Relaxed point defects in In2Mo3O12 (Pbcn)

Each is one defect in a periodic cell, named by the atoms that it adds and removes. Nearby atoms may have rearranged, and its site needn't be the most stable one. Unless it was free, the lattice is the bulk crystal's, which may come from another functional.

One interstitial O atom (In8Mo12O49), relaxed in r2SCAN with the lattice free:
69
Lattice="-0.0577 9.4421 0.042 0.037 0.0409 9.7911 13.2271 9.404 9.8855" pbc="T T T"
O 1.334 10.199 1.802
O 2.125 3.588 1.937
Mo 0.064 9.189 2.505
O 0.812 7.911 3.453
Mo 1.973 3.762 3.688
Mo 4.755 8.428 3.805
O 5.22 10.125 3.982
O 2.271 5.443 4.106
O 0.339 3.334 4.175
O 3.139 2.735 4.533
O 3.445 8.075 4.92
In 5.068 11.873 5.249
In 1.596 7.095 5.263
O 7.119 11.523 5.779
O 7.978 8.779 6.046
O 7.548 5.677 6.225
O 0.884 8.789 6.327
O 5.221 3.999 6.712
O 4.398 10.642 6.872
O 2.379 6.159 7.02
Mo 6.487 4.985 7.452
O 8.97 10.839 7.83
O 5.744 6.281 8.378
O 0.939 0.989 8.624
Mo 4.597 10.439 8.614
O 7.402 13.438 8.577
Mo 1.867 5.786 8.666
O 1.414 4.081 8.791
O 0.491 6.816 9.043
O 4.262 8.76 9.021
O 6.263 10.79 9.052
O 3.5 11.495 9.514
In 8.128 11.713 9.581
In 11.626 16.536 9.624
O 3.149 6.13 9.816
O 9.922 12.737 10.02
In 1.551 2.392 10.099
O 9.685 7.448 10.133
In 4.972 7.127 10.184
O 12.658 12.105 10.639
O 6.876 7.972 10.657
O 8.769 10.053 10.73
O 11.73 14.821 10.905
Mo 8.532 8.354 11.116
Mo 11.283 13.121 11.068
O 12.279 17.892 11.13
O 5.598 5.36 11.222
O 7.196 12.462 11.381
O 4.273 8.124 11.946
O 8.261 15.072 11.924
Mo 6.706 13.908 12.219
O 10.871 12.767 12.744
O 8.804 8.225 12.862
O 12.341 10.131 13.407
O 8.137 14.724 13.352
O 5.778 13.336 13.619
O 6.162 7.408 13.948
In 11.662 11.831 14.486
In 8.204 7.126 14.566
O 9.833 10.822 14.858
O 10.161 16.248 15.196
O 10.955 13.499 15.599
O 12.936 15.566 15.596
Mo 8.51 10.515 15.969
Mo 11.28 15.17 16.04
O 12.438 11.029 16.3
Mo 13.156 9.723 17.232
O 11.083 15.317 17.787
O 11.864 8.726 17.913

One interstitial H atom (HIn8Mo12O48, net moment 1 μB), relaxed in r2SCAN with the lattice free:
69
Lattice="0.1133 9.4455 0.0257 -0.0127 0.0259 9.7644 13.329 9.6288 9.7736" pbc="T T T"
O 0.906 0.662 1.387
O 2.401 3.334 2.075
Mo 4.703 8.557 3.618
Mo 1.895 3.747 3.714
O 0.981 8.501 3.75
O 1.467 5.459 3.827
O 4.417 10.233 4.041
O 0.516 2.727 4.113
O 3.626 7.505 4.543
O 3.193 3.432 4.849
In 1.642 7.102 5.198
In 5.147 11.889 5.188
O 7.029 10.953 5.608
O 7.449 6.434 6.331
O 5.878 13.568 6.265
O 1.527 8.693 6.661
O 2.242 5.861 6.818
O 4.305 10.867 6.862
Mo 0.158 0.272 7.334
Mo 6.77 5.121 7.286
O 8.857 10.751 7.828
O 8.201 13.601 7.991
O 0.913 1.561 8.269
Mo 4.895 10.675 8.522
Mo 2.033 5.683 8.564
O 5.762 5.788 8.565
O 5.33 8.926 8.775
O 2.393 4.002 8.985
O 0.372 6.064 9.003
O 6.214 11.759 8.968
O 3.116 6.765 9.435
In 8.276 12.001 9.464
In 11.84 16.664 9.464
O 9.903 8.233 9.802
In 5.135 7.237 9.997
O 3.537 10.642 9.954
In 1.613 2.386 10.105
O 10.281 12.3 10.084
O 7.207 7.551 10.536
O 13.061 12.909 10.546
H 3.606 9.888 10.576
O 11.118 15.01 10.575
O 8.123 10.286 10.754
Mo 8.58 8.585 10.908
O 7.644 13.39 10.948
Mo 11.407 13.326 10.98
O 12.596 17.474 11.298
O 5.259 5.667 11.506
O 4.377 8.46 11.631
Mo 6.625 14.066 12.213
Mo 13.305 18.781 12.237
O 9.061 8.226 12.569
O 11.178 13.161 12.722
O 11.92 10.359 12.891
O 5.866 12.767 13.131
O 7.542 5.552 13.266
O 6.361 8.184 13.747
In 8.249 7.262 14.294
In 11.795 11.955 14.367
O 10.199 15.719 14.708
O 9.801 11.602 14.97
O 12.903 16.361 15.428
O 8.957 8.892 15.457
O 11.922 13.647 15.687
Mo 8.66 10.578 15.85
O 12.47 10.584 15.843
Mo 11.507 15.361 15.823
O 11.036 15.756 17.476
O 12.588 18.381 18.2

One interstitial C atom (CIn8Mo12O48, net moment 2 μB), relaxed in r2SCAN with the lattice free:
69
Lattice="0.0007 9.5013 -0.055 0.0486 -0.0538 9.8032 13.2652 9.4483 9.8162" pbc="T T T"
O 0.862 0.757 1.376
O 2.36 3.314 2.102
O 0.968 8.486 3.576
Mo 4.649 8.488 3.691
Mo 1.935 3.693 3.767
O 1.45 5.387 3.879
O 0.584 2.659 4.234
O 4.304 10.135 4.188
O 3.548 7.4 4.541
O 3.345 3.399 4.783
In 1.532 7.138 5.125
In 5.109 11.826 5.239
O 6.911 10.795 5.914
O 5.84 13.552 6.274
O 7.486 6.366 6.516
O 1.37 8.778 6.538
O 2.095 5.874 6.766
O 4.24 11.095 7.035
Mo 0.119 0.266 7.361
Mo 6.781 5.045 7.432
O 8.972 10.686 7.867
O 8.069 13.568 8.096
O 0.897 1.533 8.313
Mo 1.947 5.768 8.519
Mo 4.813 10.666 8.64
O 5.69 5.723 8.66
O 5.272 8.951 8.682
O 2.343 4.127 9.024
O 0.291 6.123 8.978
O 6.205 11.659 9.057
O 3.025 6.955 9.279
In 11.618 16.559 9.442
In 8.322 11.884 9.479
O 3.525 10.949 9.797
In 5.005 7.279 9.925
O 9.745 7.969 9.857
O 10.379 12.094 10.03
In 1.649 2.404 10.107
O 7.016 7.41 10.601
O 13.046 12.908 10.577
O 10.984 14.874 10.583
O 8.078 10.11 10.729
Mo 8.443 8.399 10.957
Mo 11.364 13.203 10.987
O 8.02 13.167 11.087
O 12.405 17.415 11.232
O 4.423 5.455 11.271
C 5.326 4.856 11.75
O 4.498 8.288 11.735
Mo 13.171 18.674 12.192
Mo 6.922 13.566 12.447
O 8.919 8.067 12.62
O 11.15 12.957 12.726
O 11.914 10.134 13.033
O 6.307 12.139 13.339
O 7.618 14.825 13.494
O 6.341 8.026 13.96
In 8.236 7.102 14.429
In 11.735 11.783 14.413
O 10.081 15.598 14.706
O 9.688 11.468 14.961
O 12.752 16.25 15.408
O 8.99 8.736 15.533
O 11.818 13.513 15.667
Mo 11.382 15.221 15.816
Mo 8.667 10.413 15.954
O 12.325 10.442 15.971
O 10.908 15.587 17.475
O 12.407 18.206 18.18

One interstitial B atom (BIn8Mo12O48, net moment 1 μB), relaxed in r2SCAN with the lattice free:
69
Lattice="0.0816 9.4752 -0.0257 -0.0513 -0.0262 9.7972 13.4915 9.5643 9.6994" pbc="T T T"
O 0.962 0.688 1.418
O 2.359 3.365 2.111
Mo 4.624 8.464 3.577
O 0.961 8.505 3.712
Mo 1.917 3.73 3.78
O 1.389 5.412 3.911
O 4.287 10.197 4.002
O 0.602 2.646 4.229
O 3.555 7.425 4.536
O 3.279 3.478 4.862
In 5.111 11.778 5.096
In 1.582 7.121 5.205
O 6.98 10.658 5.351
O 6.101 13.341 6.177
O 7.672 6.224 6.301
O 1.447 8.703 6.673
O 2.14 5.863 6.832
O 4.413 10.978 6.969
Mo 6.87 4.977 7.267
Mo 0.091 0.245 7.386
O 9.05 10.765 7.879
O 8.172 13.58 8.166
O 0.841 1.521 8.332
O 5.707 5.747 8.346
Mo 1.969 5.725 8.584
Mo 4.864 10.551 8.615
O 5.251 8.826 8.673
O 2.262 4.051 9.027
O 6.286 11.501 9.047
O 0.33 6.157 9.053
O 3.121 6.776 9.418
In 11.973 16.659 9.383
In 8.363 11.878 9.519
O 3.549 10.91 9.729
O 10.008 8.088 9.789
In 5.161 7.087 9.915
In 1.6 2.365 10.144
O 10.358 12.263 10.177
O 7.267 7.4 10.289
O 13.192 12.811 10.405
O 11.307 14.966 10.475
Mo 8.624 8.389 10.825
O 8.215 10.104 10.751
Mo 11.583 13.29 10.931
O 7.703 13.197 11.038
O 5.238 5.375 11.248
O 12.72 17.506 11.19
O 4.732 8.296 11.614
Mo 6.528 13.928 12.12
Mo 13.476 18.784 12.134
O 8.986 7.939 12.499
O 11.492 13.198 12.691
O 12.13 10.339 12.844
O 5.754 12.67 13.059
O 7.292 5.552 13.242
O 6.391 8.408 14.15
In 8.373 6.978 14.286
In 12.011 11.92 14.325
O 10.321 15.639 14.634
B 7.143 9.332 14.803
O 9.999 11.712 14.888
O 8.407 8.925 15.188
O 12.99 16.392 15.363
O 12.161 13.643 15.634
O 12.588 10.515 15.815
Mo 11.654 15.324 15.759
Mo 8.885 10.784 15.908
O 11.16 15.69 17.408
O 12.619 18.324 18.106

One interstitial F atom (FIn8Mo12O48, net moment 1 μB), relaxed in r2SCAN with the lattice free:
69
Lattice="0.047 9.4684 0.0456 -0.0049 0.0448 9.8125 13.318 9.5809 9.8512" pbc="T T T"
O 0.869 0.77 1.382
O 2.419 3.372 2.047
O 0.992 8.397 3.601
Mo 1.95 3.686 3.718
Mo 4.789 8.478 3.726
O 1.48 5.379 3.916
O 0.58 2.648 4.093
O 4.491 10.153 4.166
O 3.658 7.42 4.579
O 3.271 3.328 4.817
In 1.644 7.101 5.149
In 5.158 11.829 5.29
O 7.073 10.94 5.718
O 1.483 9.077 6.14
O 7.544 6.3 6.406
O 5.799 13.535 6.386
O 2.256 6.131 6.923
O 4.374 10.884 7.032
Mo 0.171 0.255 7.449
Mo 6.789 5.043 7.376
O 8.865 10.656 7.945
O 8.1 13.488 8.116
F 1.651 8.57 8.28
O 0.656 1.651 8.369
O 5.806 5.768 8.646
Mo 1.968 5.865 8.651
Mo 4.782 10.527 8.709
O 2.181 4.136 8.911
O 5.177 8.814 8.877
O 0.307 6.209 9.116
O 6.183 11.507 9.133
In 11.725 16.624 9.528
In 8.257 11.9 9.572
O 3.137 6.667 9.701
O 9.847 8.141 9.844
O 3.438 10.959 9.759
In 1.582 2.499 10.118
In 5.137 7.104 10.168
O 10.265 12.272 10.175
O 7.188 7.502 10.635
O 13.025 12.96 10.651
O 11.03 15 10.719
O 8.16 10.217 10.892
Mo 8.584 8.505 11.009
O 7.64 13.295 11.053
Mo 11.362 13.313 11.092
O 12.477 17.551 11.293
O 5.325 5.523 11.636
O 4.573 8.376 11.795
Mo 6.662 13.983 12.347
Mo 13.251 18.771 12.289
O 9.1 8.12 12.652
O 11.163 13.076 12.832
O 11.955 10.253 13.058
O 5.946 12.692 13.3
O 7.702 14.952 13.385
O 6.436 8.101 13.974
In 8.329 7.186 14.417
In 11.847 11.885 14.469
O 10.237 15.704 14.825
O 9.876 11.544 15.163
O 8.97 8.847 15.583
O 12.923 16.365 15.607
O 11.99 13.619 15.736
Mo 11.54 15.318 15.938
Mo 8.697 10.531 16.008
O 12.566 10.531 15.965
O 11.027 15.634 17.595
O 12.273 8.907 18.15

One interstitial Ag atom (AgIn8Mo12O48, net moment 1 μB), relaxed in r2SCAN with the lattice free:
69
Lattice="-0.0731 9.5413 0.0066 0.0277 0.0065 9.7847 13.2417 9.4466 9.8298" pbc="T T T"
O 1.346 10.23 1.755
O 2.154 3.549 1.985
Mo 0.054 9.254 2.46
O 0.786 7.946 3.385
Mo 1.97 3.774 3.723
Mo 4.671 8.512 3.763
O 5.067 10.23 3.899
O 2.274 5.469 4.089
O 0.329 3.37 4.197
O 3.088 2.751 4.633
O 3.378 8.13 4.893
In 1.55 7.121 5.201
In 5.007 11.921 5.231
O 7.069 11.492 5.636
O 7.476 5.746 6.092
O 0.836 8.836 6.261
O 5.249 3.989 6.676
O 4.387 10.721 6.881
O 2.252 6.144 6.977
Mo 6.499 5.029 7.369
O 8.909 10.917 7.737
O 5.754 6.294 8.339
O 7.488 13.603 8.393
O 0.95 0.963 8.571
Mo 1.811 5.789 8.649
Mo 4.58 10.554 8.629
O 1.361 4.084 8.828
O 4.333 8.859 9.032
O 0.439 6.813 9.051
O 6.218 11.019 9.076
O 3.416 11.557 9.498
In 8.131 11.91 9.511
In 11.586 16.641 9.567
O 3.144 6.172 9.73
O 10.071 12.75 9.681
O 9.648 7.586 10.036
In 1.479 2.361 10.137
In 4.976 7.161 10.136
O 6.872 8.078 10.592
O 8.75 10.238 10.654
O 12.65 12.007 10.669
O 11.513 14.977 10.819
Mo 8.52 8.533 11.007
Mo 11.307 13.196 10.984
O 12.254 18.03 11.037
O 5.659 5.466 11.224
O 7.402 12.784 11.299
O 4.219 8.117 11.9
Mo 6.638 14.042 12.261
O 8.793 8.312 12.741
O 10.849 12.868 12.697
O 7.902 15.062 12.949
O 12.4 10.134 13.389
O 5.662 13.316 13.534
O 6.109 7.543 13.945
In 11.661 11.882 14.315
In 8.165 7.109 14.382
O 9.834 10.891 14.801
O 10.09 16.2 14.953
O 12.878 15.676 15.435
O 11.011 13.499 15.619
O 8.106 8.789 15.718
Mo 8.485 10.509 15.854
Mo 11.239 15.245 15.89
O 12.406 11.063 16.223
Mo 13.168 9.721 17.156
O 11.016 15.504 17.617
Ag 11.22 12.19 17.713
O 11.902 8.737 17.88
